Relaxed structures from a DFT study of Sc in place of Ga at the 180° domain wall on (10-10) in wurtzite GaN

They can include metastable forms and reference structures, such as a clean host or a free molecule. Learned potentials proposed many of the starting structures, and made any amorphous part.

The defect with the wall at one place (Ga107N108Sc), relaxed in r2SCAN+rVV10:
216
Lattice="10.3488 0 0 0 9.5308 0 0.0003 1.5883 24.8542" pbc="T T T"
N 2.85 2.295 0.971
Ga 4.83 2.295 0.981
N 8.024 2.295 0.973
Ga 10.003 2.294 0.985
N 2.85 5.472 0.973
Ga 4.83 5.472 0.983
N 8.023 5.472 0.978
Ga 10.002 5.472 0.993
N 2.85 8.649 0.971
Ga 4.83 8.649 0.981
N 8.024 8.649 0.974
Ga 10.003 8.649 0.985
Ga 2.223 0.706 1.849
Ga 2.223 3.883 1.849
Ga 2.223 7.061 1.85
N 0.283 0.706 1.868
N 5.456 0.706 1.866
Ga 7.396 0.706 1.85
N 0.283 3.881 1.87
N 5.456 3.882 1.867
Ga 7.396 3.882 1.852
N 0.283 7.062 1.87
N 5.456 7.061 1.867
Ga 7.396 7.061 1.852
N 2.86 0.707 3.692
Ga 4.807 0.706 3.704
N 8.034 0.706 3.694
Ga 9.981 0.707 3.705
N 2.86 3.883 3.693
Ga 4.807 3.883 3.705
N 8.035 3.883 3.695
Ga 9.981 3.882 3.707
N 2.86 7.06 3.693
Ga 4.806 7.06 3.705
N 8.035 7.061 3.695
Ga 9.981 7.061 3.707
N 0.273 2.294 4.612
Ga 2.22 2.294 4.599
N 5.447 2.294 4.611
Ga 7.394 2.294 4.601
N 0.273 5.471 4.61
Ga 2.22 5.471 4.599
N 5.448 5.471 4.61
Ga 7.394 5.471 4.6
N 0.273 8.649 4.61
Ga 2.22 8.649 4.599
N 5.448 8.649 4.61
Ga 7.394 8.649 4.6
N 2.87 2.295 6.438
N 8.044 2.294 6.439
N 2.87 5.471 6.436
N 8.044 5.471 6.438
N 2.87 8.649 6.436
N 8.044 8.649 6.438
Ga 4.81 2.295 6.455
Ga 9.984 2.294 6.454
Ga 4.81 5.471 6.454
Ga 9.984 5.471 6.452
Ga 4.81 8.649 6.454
Ga 9.984 8.649 6.453
N 0.264 0.706 7.33
Ga 2.243 0.706 7.322
N 5.437 0.706 7.332
Ga 7.417 0.706 7.323
N 0.264 3.883 7.329
Ga 2.243 3.883 7.321
N 5.437 3.883 7.332
Ga 7.417 3.883 7.323
N 0.265 7.06 7.324
Ga 2.244 7.06 7.319
N 5.437 7.06 7.33
Ga 7.417 7.06 7.321
Ga 0.33 0.706 9.27
N 2.31 0.706 9.264
Ga 5.505 0.706 9.274
N 7.483 0.706 9.265
Ga 0.33 3.884 9.27
N 2.31 3.883 9.264
Ga 5.505 3.883 9.274
N 7.483 3.883 9.265
Ga 0.331 7.06 9.263
N 2.31 7.06 9.261
Ga 5.505 7.06 9.272
N 7.483 7.06 9.262
Ga 2.936 2.295 10.142
Ga 8.11 2.295 10.143
Ga 2.937 5.473 10.14
Ga 8.11 5.473 10.14
N 10.051 5.475 10.148
Ga 2.937 8.648 10.141
Ga 8.11 8.647 10.14
N 10.051 8.645 10.148
N 4.877 2.295 10.159
N 10.051 2.295 10.152
N 4.877 5.472 10.158
N 4.877 8.648 10.158
Ga 0.353 2.295 11.986
N 2.299 2.295 11.986
Ga 5.529 2.295 11.995
N 7.475 2.295 11.987
Ga 0.356 5.479 11.98
N 2.301 5.474 11.984
Ga 5.528 5.473 11.994
N 7.473 5.474 11.983
Ga 0.356 8.64 11.98
N 2.301 8.646 11.984
Ga 5.528 8.647 11.994
N 7.473 8.646 11.983
Ga 2.936 3.884 12.897
N 4.885 3.884 12.902
Ga 8.111 3.887 12.895
N 10.06 3.895 12.876
Ga 2.937 7.06 12.902
N 4.887 7.06 12.907
Ga 8.11 7.06 12.901
N 10.061 7.06 12.902
Ga 2.936 10.236 12.897
N 4.885 10.236 12.902
Ga 8.111 10.233 12.895
N 10.06 10.225 12.876
Ga 0.35 3.894 14.704
N 2.303 3.883 14.736
Ga 5.525 3.89 14.736
N 7.468 3.894 14.73
Ga 0.35 7.06 14.738
N 2.299 7.06 14.739
Ga 5.526 7.06 14.742
N 7.476 7.06 14.738
Ga 0.35 10.226 14.704
N 2.303 10.237 14.736
Ga 5.525 10.23 14.736
N 7.468 10.225 14.73
N 10.027 2.295 15.536
Ga 2.96 2.295 15.649
Ga 8.094 2.295 15.624
N 4.91 2.295 15.653
Ga 2.935 5.472 15.657
N 4.884 5.473 15.659
Ga 8.114 5.472 15.657
N 10.066 5.469 15.658
Ga 2.935 8.648 15.657
N 4.884 8.647 15.659
Ga 8.114 8.647 15.657
N 10.066 8.651 15.658
Sc 0.31 2.295 17.491
N 2.379 2.294 17.494
Ga 5.538 2.295 17.495
N 7.51 2.295 17.493
Ga 0.352 5.491 17.502
N 2.304 5.471 17.495
Ga 5.525 5.478 17.493
N 7.468 5.481 17.488
Ga 0.352 8.629 17.502
N 2.304 8.649 17.495
Ga 5.525 8.642 17.493
N 7.468 8.639 17.488
Ga 2.963 3.888 18.416
N 4.911 3.887 18.418
Ga 8.095 3.909 18.429
Ga 2.939 7.06 18.414
N 4.886 7.06 18.417
Ga 8.115 7.06 18.413
N 10.063 7.06 18.421
Ga 2.963 10.231 18.417
N 4.911 10.233 18.418
Ga 8.095 10.211 18.429
N 10.027 3.976 18.477
N 10.027 10.144 18.477
N 2.298 7.06 20.25
N 7.477 7.06 20.25
Ga 0.349 3.905 20.282
N 2.303 3.886 20.25
Ga 5.524 3.885 20.261
N 7.469 3.885 20.264
Ga 0.347 7.06 20.26
Ga 5.526 7.06 20.253
Ga 0.349 10.215 20.282
N 2.303 10.234 20.25
Ga 5.524 10.235 20.261
N 7.469 10.235 20.264
Ga 2.94 2.295 21.161
N 4.885 2.295 21.17
Ga 8.119 2.295 21.164
N 10.067 2.295 21.173
Ga 2.943 5.474 21.163
N 4.888 5.474 21.172
Ga 8.118 5.475 21.168
N 10.063 5.484 21.198
Ga 2.943 8.646 21.163
N 4.888 8.646 21.172
Ga 8.118 8.645 21.168
N 10.063 8.636 21.198
Ga 0.35 2.295 23.019
N 2.291 2.295 22.998
Ga 5.525 2.295 23.014
N 7.467 2.295 23
Ga 0.353 5.476 23.031
N 2.293 5.472 23.001
Ga 5.525 5.473 23.015
N 7.465 5.473 23.003
Ga 0.352 8.644 23.031
N 2.293 8.648 23.001
Ga 5.525 8.647 23.016
N 7.465 8.646 23.003
Ga 2.92 3.883 23.883
N 4.899 3.883 23.893
Ga 8.093 3.883 23.886
N 10.073 3.882 23.898
Ga 2.922 7.06 23.886
N 4.899 7.06 23.896
Ga 8.094 7.06 23.891
N 10.073 7.06 23.912
Ga 2.92 10.237 23.883
N 4.899 10.237 23.893
Ga 8.093 10.237 23.886
N 10.073 10.238 23.898

The defect with the wall at one place (Ga107N108Sc), relaxed in r2SCAN+rVV10:
216
Lattice="10.3488 0 0 0 9.5308 0 0.0003 1.5883 24.8542" pbc="T T T"
N 2.861 2.294 0.966
Ga 4.839 2.294 0.976
N 8.034 2.294 0.965
Ga 10.013 2.294 0.967
N 2.86 5.471 0.969
Ga 4.839 5.471 0.978
N 8.034 5.471 0.968
Ga 10.014 5.47 0.974
N 2.86 8.648 0.969
Ga 4.839 8.648 0.978
N 8.034 8.648 0.968
Ga 10.014 8.648 0.974
Ga 2.233 0.707 1.844
Ga 7.406 0.706 1.845
Ga 2.233 3.881 1.845
Ga 7.406 3.881 1.845
Ga 2.233 7.059 1.847
Ga 7.407 7.059 1.847
N 0.293 0.709 1.852
N 5.466 0.706 1.862
N 0.293 3.879 1.852
N 5.466 3.882 1.862
N 0.293 7.059 1.856
N 5.467 7.059 1.864
N 2.87 0.708 3.687
Ga 4.815 0.707 3.698
N 8.042 0.708 3.688
Ga 9.987 0.713 3.684
N 2.87 3.88 3.687
Ga 4.815 3.881 3.698
N 8.042 3.88 3.688
Ga 9.987 3.874 3.685
N 2.868 7.059 3.691
Ga 4.814 7.059 3.7
N 8.045 7.059 3.69
Ga 9.991 7.059 3.691
N 0.283 2.294 4.606
Ga 2.233 2.294 4.605
N 5.457 2.294 4.611
Ga 7.407 2.294 4.606
N 0.283 5.459 4.58
Ga 2.232 5.467 4.599
N 5.458 5.47 4.606
Ga 7.407 5.47 4.602
N 5.458 8.649 4.606
Ga 7.407 8.649 4.602
N 0.283 8.66 4.58
Ga 2.232 8.652 4.599
N 2.867 2.294 6.443
Ga 4.818 2.294 6.446
N 8.045 2.294 6.443
Ga 9.993 2.294 6.442
N 2.875 5.459 6.434
Ga 4.819 5.464 6.44
N 8.041 5.471 6.44
Ga 9.993 5.46 6.408
N 8.041 8.648 6.44
N 2.875 8.659 6.434
Ga 4.819 8.655 6.44
Ga 9.993 8.658 6.408
N 0.317 7.059 7.241
Ga 2.25 7.059 7.328
N 0.278 0.703 7.362
Ga 2.23 0.706 7.361
N 5.46 0.707 7.363
Ga 7.408 0.706 7.361
N 0.278 3.885 7.362
Ga 2.23 3.881 7.361
N 5.46 3.881 7.363
Ga 7.408 3.882 7.361
N 5.434 7.059 7.357
Ga 7.383 7.059 7.353
N 2.875 0.715 9.193
Ga 4.819 0.711 9.197
N 8.039 0.705 9.199
Ga 9.992 0.725 9.206
N 2.875 3.873 9.193
Ga 4.819 3.876 9.197
N 8.039 3.883 9.199
Ga 9.992 3.863 9.206
N 2.834 7.059 9.197
Ga 4.805 7.059 9.199
N 7.965 7.059 9.198
Sc 10.034 7.059 9.196
N 0.281 2.294 10.125
Ga 2.228 2.294 10.117
N 5.458 2.294 10.121
Ga 7.405 2.294 10.119
Ga 2.249 5.445 10.133
N 5.433 5.467 10.122
Ga 7.381 5.465 10.121
Ga 2.249 8.673 10.134
N 5.433 8.652 10.122
Ga 7.381 8.653 10.121
N 0.316 5.378 10.181
N 0.317 8.741 10.181
N 2.867 2.294 11.954
Ga 4.818 2.294 11.957
N 8.046 2.294 11.954
Ga 9.997 2.294 11.965
Ga 9.995 5.449 11.986
N 2.875 5.469 11.969
Ga 4.82 5.469 11.966
N 8.041 5.468 11.954
N 2.875 8.65 11.969
Ga 4.82 8.649 11.966
N 8.041 8.65 11.954
Ga 9.995 8.67 11.986
N 0.281 3.869 12.902
Ga 2.225 3.879 12.872
N 5.456 3.88 12.876
Ga 7.401 3.88 12.867
N 0.277 7.059 12.877
Ga 2.225 7.059 12.868
N 5.459 7.059 12.875
Ga 7.404 7.059 12.865
N 0.281 10.249 12.902
Ga 2.225 10.239 12.872
N 5.456 10.239 12.876
Ga 7.401 10.239 12.867
N 2.879 3.88 14.707
Ga 4.819 3.881 14.72
N 8.051 3.881 14.705
Ga 9.992 3.877 14.736
N 2.878 7.059 14.704
Ga 4.819 7.059 14.718
N 8.053 7.059 14.702
Ga 9.994 7.059 14.723
N 2.879 10.238 14.707
Ga 4.819 10.237 14.72
N 8.051 10.237 14.705
Ga 9.992 10.241 14.736
N 0.271 2.294 15.616
Ga 2.25 2.294 15.595
N 5.445 2.294 15.6
Ga 7.423 2.294 15.59
N 0.271 5.471 15.603
Ga 2.251 5.471 15.59
N 5.446 5.471 15.597
Ga 7.424 5.471 15.588
N 0.271 8.647 15.602
Ga 2.251 8.648 15.59
N 5.446 8.648 15.597
Ga 7.424 8.647 15.588
N 2.322 2.294 17.536
Ga 5.514 2.294 17.542
N 7.494 2.294 17.532
Ga 0.341 5.471 17.544
N 2.32 5.471 17.532
Ga 5.515 5.471 17.54
N 7.494 5.471 17.529
Ga 0.341 8.647 17.543
N 2.32 8.648 17.532
Ga 5.515 8.648 17.539
N 7.494 8.648 17.529
Ga 0.342 2.294 17.552
Ga 2.949 3.883 18.41
N 4.888 3.883 18.425
Ga 8.122 3.883 18.408
N 10.062 3.884 18.429
Ga 2.948 7.059 18.409
N 4.888 7.059 18.424
Ga 8.122 7.059 18.407
N 10.062 7.059 18.427
Ga 2.949 10.235 18.41
N 4.888 10.235 18.425
Ga 8.122 10.236 18.408
N 10.062 10.234 18.429
Ga 0.363 3.883 20.265
N 2.31 3.883 20.254
Ga 5.538 3.883 20.263
N 7.484 3.883 20.252
Ga 0.363 7.06 20.264
N 2.31 7.06 20.252
Ga 5.538 7.059 20.263
N 7.484 7.06 20.251
Ga 0.363 10.235 20.265
N 2.31 10.236 20.253
Ga 5.538 10.236 20.263
N 7.484 10.236 20.252
Ga 2.951 2.294 21.158
N 4.897 2.294 21.168
Ga 8.125 2.294 21.157
N 10.071 2.293 21.168
Ga 2.951 5.471 21.159
N 4.897 5.471 21.169
Ga 8.125 5.471 21.157
N 10.071 5.472 21.169
Ga 2.951 8.647 21.159
N 4.897 8.648 21.169
Ga 8.125 8.648 21.158
N 10.071 8.647 21.17
Ga 0.36 2.293 23.011
N 2.3 2.293 22.996
Ga 5.534 2.293 23.012
N 7.474 2.293 22.995
Ga 0.36 5.472 23.011
N 2.3 5.471 22.996
Ga 5.534 5.471 23.012
N 7.474 5.472 22.995
Ga 0.36 8.648 23.013
N 2.3 8.648 22.997
Ga 5.534 8.648 23.013
N 7.474 8.648 22.996
Ga 2.928 3.882 23.879
N 4.907 3.882 23.889
Ga 8.1 3.882 23.877
N 10.079 3.882 23.883
Ga 2.928 7.059 23.881
N 4.907 7.059 23.891
Ga 8.101 7.059 23.88
N 10.081 7.059 23.888
Ga 2.928 10.236 23.881
N 4.907 10.236 23.89
Ga 8.101 10.236 23.88
N 10.08 10.236 23.888

The defect with the wall at one place (Ga107N108Sc), relaxed in r2SCAN+rVV10:
216
Lattice="10.3488 0 0 0 9.5308 0 0.0003 1.5883 24.8542" pbc="T T T"
N 2.852 2.295 0.966
Ga 4.831 2.295 0.975
N 8.026 2.295 0.967
Ga 10.005 2.294 0.974
N 2.852 5.472 0.966
Ga 4.831 5.472 0.975
N 8.026 5.473 0.967
Ga 10.005 5.473 0.974
N 2.852 8.649 0.967
Ga 4.831 8.649 0.976
N 8.026 8.649 0.968
Ga 10.005 8.649 0.976
Ga 2.224 0.707 1.843
Ga 7.399 0.706 1.844
Ga 2.224 3.884 1.841
Ga 7.398 3.883 1.842
Ga 2.224 7.06 1.843
Ga 7.398 7.061 1.845
N 0.284 0.707 1.858
N 5.458 0.707 1.86
N 0.285 3.884 1.854
N 5.458 3.883 1.859
N 0.284 7.06 1.859
N 5.458 7.06 1.86
N 2.862 0.707 3.687
Ga 4.809 0.707 3.698
N 8.037 0.707 3.688
Ga 9.983 0.707 3.696
N 2.863 3.883 3.684
Ga 4.809 3.884 3.696
N 8.036 3.883 3.685
Ga 9.982 3.883 3.689
N 2.862 7.06 3.687
Ga 4.809 7.06 3.698
N 8.037 7.06 3.689
Ga 9.983 7.06 3.696
N 0.276 2.299 4.595
Ga 2.222 2.296 4.591
N 5.45 2.296 4.604
Ga 7.396 2.296 4.593
N 0.276 5.468 4.595
Ga 2.222 5.47 4.592
N 5.45 5.471 4.604
Ga 7.396 5.471 4.593
N 0.275 8.649 4.6
Ga 2.221 8.649 4.592
N 5.451 8.649 4.604
Ga 7.398 8.649 4.596
N 2.874 2.299 6.43
Ga 4.813 2.298 6.447
N 8.045 2.297 6.431
Ga 9.986 2.301 6.436
N 2.874 5.468 6.43
Ga 4.812 5.469 6.447
N 8.045 5.47 6.431
Ga 9.986 5.466 6.436
N 2.874 8.649 6.429
Ga 4.813 8.649 6.446
N 8.046 8.649 6.437
Ga 9.988 8.649 6.445
N 0.275 0.716 7.298
Ga 2.252 0.708 7.311
N 5.436 0.708 7.325
Ga 7.416 0.71 7.316
N 0.263 3.883 7.326
Ga 2.243 3.883 7.319
N 5.44 3.883 7.33
Ga 7.419 3.883 7.321
N 0.275 7.051 7.298
Ga 2.252 7.059 7.311
N 5.435 7.059 7.325
Ga 7.416 7.057 7.316
Ga 0.323 0.719 9.231
Ga 0.323 7.048 9.231
N 2.309 0.706 9.257
Ga 5.5 0.714 9.267
N 7.471 0.719 9.259
Ga 0.326 3.883 9.27
N 2.304 3.883 9.263
Ga 5.503 3.883 9.273
N 7.483 3.883 9.264
N 7.471 7.048 9.259
N 2.309 7.061 9.257
Ga 5.5 7.053 9.267
N 10.011 8.649 10.026
Ga 2.93 2.295 10.143
Ga 8.108 2.296 10.147
Ga 2.93 5.472 10.143
Ga 8.108 5.471 10.147
Ga 2.954 8.649 10.135
Ga 8.087 8.649 10.111
N 4.87 2.297 10.16
N 10.052 2.292 10.16
N 4.87 5.47 10.16
N 10.052 5.474 10.16
N 4.895 8.649 10.155
Ga 0.353 2.314 12.006
N 2.301 2.294 11.991
Ga 5.524 2.301 11.997
N 7.465 2.304 11.987
Ga 0.353 5.453 12.006
N 2.301 5.473 11.991
Ga 5.524 5.466 11.997
N 7.465 5.463 11.987
Sc 0.306 8.648 11.987
N 2.373 8.649 11.989
Ga 5.539 8.649 11.998
N 7.507 8.649 11.99
Ga 2.933 3.883 12.91
N 4.881 3.883 12.914
Ga 8.11 3.883 12.91
N 10.058 3.883 12.917
Ga 8.089 7.035 12.926
Ga 2.956 7.056 12.912
N 4.906 7.057 12.915
Ga 2.956 10.242 12.912
N 4.906 10.241 12.915
Ga 8.089 10.262 12.926
N 10.024 6.969 12.973
N 10.024 10.328 12.973
N 2.295 3.883 14.747
Ga 5.524 3.883 14.749
N 7.474 3.883 14.747
N 2.301 7.058 14.748
N 2.3 10.24 14.748
Ga 0.345 3.883 14.756
Ga 0.348 7.039 14.777
Ga 5.522 7.059 14.757
N 7.466 7.059 14.761
Ga 5.522 10.239 14.757
N 7.466 10.239 14.761
Ga 0.348 10.258 14.777
Ga 2.935 2.298 15.668
N 4.884 2.298 15.668
Ga 8.111 2.298 15.672
N 10.059 2.307 15.693
Ga 2.935 5.469 15.668
N 4.884 5.469 15.668
Ga 8.111 5.469 15.672
N 10.059 5.459 15.693
Ga 2.933 8.649 15.665
N 4.881 8.649 15.667
Ga 8.112 8.649 15.668
N 10.063 8.649 15.669
Ga 0.35 2.3 17.518
N 2.299 2.296 17.503
Ga 5.523 2.296 17.503
N 7.471 2.296 17.505
Ga 0.35 5.467 17.518
N 2.299 5.471 17.503
Ga 5.523 5.471 17.503
N 7.471 5.47 17.505
Ga 0.348 8.649 17.506
N 2.298 8.649 17.501
Ga 5.523 8.649 17.501
N 7.473 8.649 17.502
Ga 2.939 3.883 18.419
N 4.886 3.883 18.419
Ga 8.111 3.883 18.421
N 10.059 3.883 18.434
Ga 2.938 7.061 18.416
N 4.886 7.06 18.417
Ga 8.111 7.06 18.417
N 10.06 7.061 18.422
Ga 2.938 10.237 18.416
N 4.886 10.237 18.417
Ga 8.111 10.237 18.417
N 10.06 10.237 18.422
Ga 0.349 3.883 20.264
N 2.299 3.883 20.253
Ga 5.523 3.883 20.255
N 7.472 3.883 20.255
Ga 0.349 7.061 20.256
N 2.299 7.06 20.251
Ga 5.523 7.06 20.253
N 7.473 7.06 20.252
Ga 0.349 10.236 20.256
N 2.299 10.237 20.25
Ga 5.523 10.237 20.253
N 7.473 10.237 20.251
Ga 2.942 2.294 21.16
N 4.887 2.294 21.167
Ga 8.116 2.294 21.161
N 10.061 2.293 21.171
Ga 2.942 5.472 21.16
N 4.887 5.472 21.167
Ga 8.116 5.472 21.161
N 10.061 5.473 21.171
Ga 2.942 8.649 21.159
N 4.887 8.649 21.166
Ga 8.116 8.649 21.159
N 10.061 8.649 21.169
Ga 0.35 2.294 23.012
N 2.291 2.294 22.995
Ga 5.524 2.294 23.01
N 7.464 2.294 22.996
Ga 0.35 5.473 23.012
N 2.291 5.472 22.995
Ga 5.524 5.472 23.01
N 7.464 5.472 22.996
Ga 0.35 8.649 23.011
N 2.291 8.649 22.995
Ga 5.524 8.649 23.009
N 7.465 8.649 22.995
Ga 2.919 3.883 23.879
N 4.898 3.883 23.887
Ga 8.093 3.883 23.879
N 10.072 3.883 23.887
Ga 2.919 7.061 23.879
N 4.898 7.061 23.888
Ga 8.093 7.061 23.88
N 10.071 7.061 23.888
Ga 2.919 10.237 23.88
N 4.898 10.237 23.888
Ga 8.093 10.237 23.88
N 10.072 10.237 23.889

The defect with the wall at one place (Ga107N108Sc), relaxed in r2SCAN+rVV10:
216
Lattice="10.3488 0 0 0 9.5308 0 0.0003 1.5883 24.8542" pbc="T T T"
N 2.851 2.294 0.966
Ga 4.83 2.295 0.976
N 8.025 2.294 0.966
Ga 10.005 2.294 0.972
N 2.851 5.472 0.966
Ga 4.83 5.472 0.976
N 8.025 5.472 0.966
Ga 10.004 5.473 0.973
N 2.851 8.649 0.967
Ga 4.83 8.649 0.976
N 8.025 8.649 0.967
Ga 10.004 8.648 0.975
Ga 2.224 0.706 1.844
Ga 7.398 0.706 1.844
Ga 2.224 3.883 1.842
Ga 7.397 3.883 1.842
Ga 2.224 7.06 1.844
Ga 7.398 7.06 1.845
N 0.284 0.707 1.857
N 5.457 0.706 1.861
N 0.284 3.883 1.851
N 5.457 3.883 1.86
N 0.284 7.06 1.857
N 5.457 7.06 1.861
N 2.861 0.707 3.688
Ga 4.806 0.706 3.697
N 8.035 0.707 3.688
Ga 9.981 0.707 3.692
N 2.862 3.883 3.685
Ga 4.806 3.883 3.696
N 8.034 3.883 3.684
Ga 9.98 3.883 3.683
N 2.861 7.06 3.688
Ga 4.806 7.06 3.697
N 8.035 7.06 3.688
Ga 9.981 7.059 3.692
N 0.275 2.299 4.591
Ga 2.224 2.296 4.598
N 5.448 2.295 4.606
Ga 7.397 2.296 4.598
N 0.275 5.467 4.591
Ga 2.224 5.47 4.598
N 5.448 5.472 4.606
Ga 7.397 5.471 4.598
N 0.275 8.649 4.596
Ga 2.224 8.649 4.599
N 5.449 8.649 4.606
Ga 7.399 8.649 4.6
N 2.863 2.297 6.435
Ga 4.811 2.296 6.443
N 8.034 2.297 6.434
Ga 9.984 2.304 6.423
N 2.863 5.469 6.435
Ga 4.811 5.471 6.443
N 8.034 5.469 6.434
Ga 9.984 5.462 6.423
N 2.861 8.649 6.437
Ga 4.81 8.649 6.443
N 8.037 8.649 6.437
Ga 9.988 8.649 6.431
N 0.277 0.721 7.318
Ga 2.221 0.709 7.342
Ga 7.391 0.708 7.342
Ga 2.219 3.883 7.346
Ga 7.394 3.883 7.348
N 0.277 7.046 7.318
Ga 2.221 7.058 7.342
Ga 7.391 7.059 7.341
N 5.447 0.706 7.358
N 0.272 3.883 7.353
N 5.448 3.883 7.358
N 5.447 7.061 7.358
Ga 9.986 0.725 9.15
Ga 9.986 7.042 9.15
N 2.874 0.708 9.181
Ga 4.815 0.705 9.204
N 8.045 0.713 9.178
N 2.869 3.883 9.184
Ga 4.809 3.883 9.2
N 8.046 3.883 9.186
Ga 9.988 3.883 9.2
N 2.874 7.059 9.181
Ga 4.815 7.062 9.204
N 8.045 7.053 9.177
N 0.27 8.649 9.949
N 0.265 2.292 10.081
Ga 2.246 2.294 10.072
N 5.435 2.296 10.083
Ga 7.415 2.296 10.073
N 0.265 5.475 10.081
Ga 2.245 5.473 10.072
N 5.434 5.471 10.083
Ga 7.415 5.47 10.073
Ga 2.239 8.649 10.057
N 5.457 8.649 10.088
Ga 7.433 8.649 10.064
Ga 0.334 2.317 12.033
N 2.316 2.296 12.015
Ga 5.498 2.299 12.026
N 7.471 2.304 12.016
Ga 0.334 5.449 12.034
N 2.316 5.47 12.015
Ga 5.498 5.467 12.026
N 7.471 5.462 12.016
Sc 0.232 8.648 11.996
N 2.338 8.649 11.998
Ga 5.526 8.649 12.028
N 7.549 8.649 12.017
Ga 2.936 3.883 12.904
N 4.874 3.883 12.92
Ga 8.112 3.883 12.902
N 10.05 3.883 12.923
Ga 8.096 7.025 12.928
Ga 2.942 7.062 12.896
N 4.89 7.063 12.917
Ga 2.942 10.235 12.896
N 4.89 10.234 12.917
Ga 8.096 10.272 12.928
N 10.021 6.954 12.987
N 10.021 10.342 12.987
N 2.296 3.883 14.746
N 7.476 3.883 14.748
N 2.304 7.058 14.745
N 2.304 10.239 14.745
Ga 0.348 3.883 14.764
Ga 5.53 3.883 14.756
Ga 0.355 7.037 14.784
Ga 5.522 7.059 14.763
N 7.464 7.058 14.764
Ga 5.522 10.238 14.763
N 7.464 10.239 14.763
Ga 0.355 10.26 14.784
Ga 2.935 2.297 15.665
N 4.884 2.298 15.668
Ga 8.111 2.298 15.673
N 10.059 2.308 15.697
Ga 2.935 5.469 15.665
N 4.884 5.468 15.668
Ga 8.111 5.468 15.673
N 10.059 5.458 15.697
Ga 2.932 8.649 15.663
N 4.881 8.649 15.669
Ga 8.111 8.649 15.667
N 10.063 8.649 15.669
Ga 0.352 2.3 17.521
N 2.301 2.296 17.503
Ga 5.524 2.296 17.504
N 7.472 2.296 17.506
Ga 0.352 5.466 17.521
N 2.301 5.471 17.503
Ga 5.524 5.471 17.504
N 7.472 5.47 17.506
Ga 0.349 8.649 17.507
N 2.298 8.649 17.5
Ga 5.525 8.649 17.503
N 7.474 8.649 17.503
Ga 2.94 3.883 18.418
N 4.887 3.883 18.42
Ga 8.112 3.883 18.422
N 10.06 3.883 18.436
Ga 2.938 7.06 18.415
N 4.887 7.06 18.417
Ga 8.112 7.06 18.418
N 10.061 7.061 18.423
Ga 2.938 10.237 18.415
N 4.887 10.237 18.417
Ga 8.112 10.237 18.418
N 10.061 10.236 18.423
Ga 0.35 3.883 20.265
N 2.3 3.883 20.253
Ga 5.524 3.883 20.256
N 7.473 3.883 20.256
Ga 0.35 7.061 20.257
N 2.3 7.06 20.251
Ga 5.524 7.06 20.253
N 7.474 7.06 20.252
Ga 0.35 10.236 20.257
N 2.3 10.237 20.25
Ga 5.524 10.237 20.253
N 7.474 10.237 20.252
Ga 2.943 2.294 21.16
N 4.888 2.294 21.168
Ga 8.117 2.294 21.161
N 10.062 2.292 21.172
Ga 2.943 5.472 21.16
N 4.888 5.472 21.168
Ga 8.117 5.472 21.161
N 10.062 5.473 21.172
Ga 2.943 8.649 21.159
N 4.888 8.649 21.167
Ga 8.117 8.649 21.16
N 10.062 8.649 21.169
Ga 0.35 2.293 23.012
N 2.291 2.294 22.995
Ga 5.524 2.294 23.01
N 7.464 2.294 22.996
Ga 0.35 5.473 23.012
N 2.291 5.472 22.996
Ga 5.524 5.472 23.01
N 7.464 5.472 22.996
Ga 0.35 8.649 23.011
N 2.291 8.649 22.995
Ga 5.524 8.649 23.01
N 7.465 8.649 22.995
Ga 2.919 3.883 23.879
N 4.898 3.883 23.888
Ga 8.092 3.883 23.879
N 10.071 3.883 23.887
Ga 2.919 7.061 23.879
N 4.898 7.061 23.889
Ga 8.092 7.061 23.879
N 10.071 7.061 23.887
Ga 2.919 10.237 23.88
N 4.898 10.237 23.889
Ga 8.092 10.237 23.88
N 10.072 10.236 23.889
